Relaxed surfaces of Lu2Ti2O7 (Fd-3m)

Miller indices refer to the conventional cell with roughly a = 10.0 Å. A slab's termination, or an adsorbate's site, needn't be the most stable one. Unless it was free, the lattice is the bulk crystal's, which may come from another functional.

A (211) slab (20 Lu, 70 O and 20 Ti atoms), relaxed in r2SCAN with the first 52 atoms held:
110
Lattice="7.0705 0 0 0 17.3192 0 0 0 28.332" pbc="T T F"
O 3.839 10.577 12.197
O 6.767 10.577 12.197
O 3.839 14.907 12.197
O 6.767 14.907 12.197
Lu 0 0 12.373
Lu 3.535 0 12.373
Ti 0 8.66 12.373
Ti 3.535 8.66 12.373
O 0.303 2.413 12.548
O 3.232 2.413 12.548
O 0.303 6.742 12.548
O 3.232 6.742 12.548
O 5.303 8.186 13.043
O 5.303 12.515 13.043
Ti 1.768 5.773 13.393
Lu 5.303 5.773 13.393
O 1.768 12.268 13.393
Lu 1.768 14.433 13.393
Ti 5.303 14.433 13.393
O 1.768 16.598 13.393
O 5.303 3.361 13.743
O 5.303 16.35 13.743
O 0.303 4.804 14.239
O 3.232 4.804 14.239
O 0.303 9.134 14.239
O 3.232 9.134 14.239
Ti 0 2.887 14.414
Ti 3.535 2.887 14.414
Lu 0 11.546 14.414
Lu 3.535 11.546 14.414
O 3.839 0.969 14.589
O 6.767 0.969 14.589
O 3.839 13.959 14.589
O 6.767 13.959 14.589
O 1.768 2.413 15.084
O 1.768 6.742 15.084
Lu 1.768 0 15.434
Ti 5.303 0 15.434
O 5.303 6.495 15.434
Ti 1.768 8.66 15.434
Lu 5.303 8.66 15.434
O 5.303 10.825 15.434
O 1.768 10.577 15.784
O 1.768 14.907 15.784
O 3.839 3.361 16.28
O 6.767 3.361 16.28
O 3.839 16.35 16.28
O 6.767 16.35 16.28
Lu 0 5.773 16.455
Lu 3.535 5.773 16.455
Ti 0 14.433 16.455
Ti 3.535 14.433 16.455
O 1.971 2.958 7.695
O 5.587 2.513 8.042
O 0.683 0.497 8.142
Ti 3.698 3.037 8.327
Ti 0.275 3.282 8.359
O 3.88 4.823 8.38
O 3.623 0.808 8.691
O 0.286 5.006 8.696
Lu 5.804 0.448 9.086
Ti 2.025 17.278 9.181
O 2.715 15.542 9.316
O 5.289 14.701 9.816
O 0.21 2.631 10.083
O 3.476 3.158 10.206
O 0.24 16.358 10.181
Lu 3.43 5.302 10.342
O 3.797 12.414 10.437
Ti 3.568 14.294 10.39
Lu 6.991 6.142 10.49
O 6.703 12.483 10.475
Ti 7.045 14.525 10.465
O 6.416 8.109 10.625
O 1.976 0.776 10.976
O 1.718 13.806 11.077
O 5.302 0.731 11.227
O 5.321 5.045 11.251
Ti 1.748 2.711 11.373
O 1.657 4.69 11.429
Lu 1.782 11.513 11.379
Ti 5.361 11.657 11.444
Lu 5.34 2.857 11.618
O 1.852 9.059 11.613
O 3.288 12.474 16.363
O 0.194 8.153 16.517
O 3.344 8.151 16.483
O 0.284 12.513 16.945
O 5.302 14.051 16.892
O 5.334 1.058 16.988
O 1.796 0.797 17.329
Ti 1.989 11.618 17.3
Lu 1.764 2.985 17.429
O 1.768 5.093 17.401
O 5.318 4.988 17.733
Ti 5.33 3.126 17.754
Lu 5.05 12.004 17.765
O 3.007 14.189 18.25
Lu 6.988 0.236 18.334
O 0.337 15.015 18.331
Lu 3.694 0.349 18.414
O 3.109 11.012 18.446
O 6.874 2.405 18.637
O 3.777 2.464 18.658
O 5.323 16.611 19.367
O 5.464 12.76 19.535
Ti 1.821 15.032 19.456
O 2.025 16.79 19.573
Lu 6.013 14.632 19.962
O 0.86 14.463 20.816
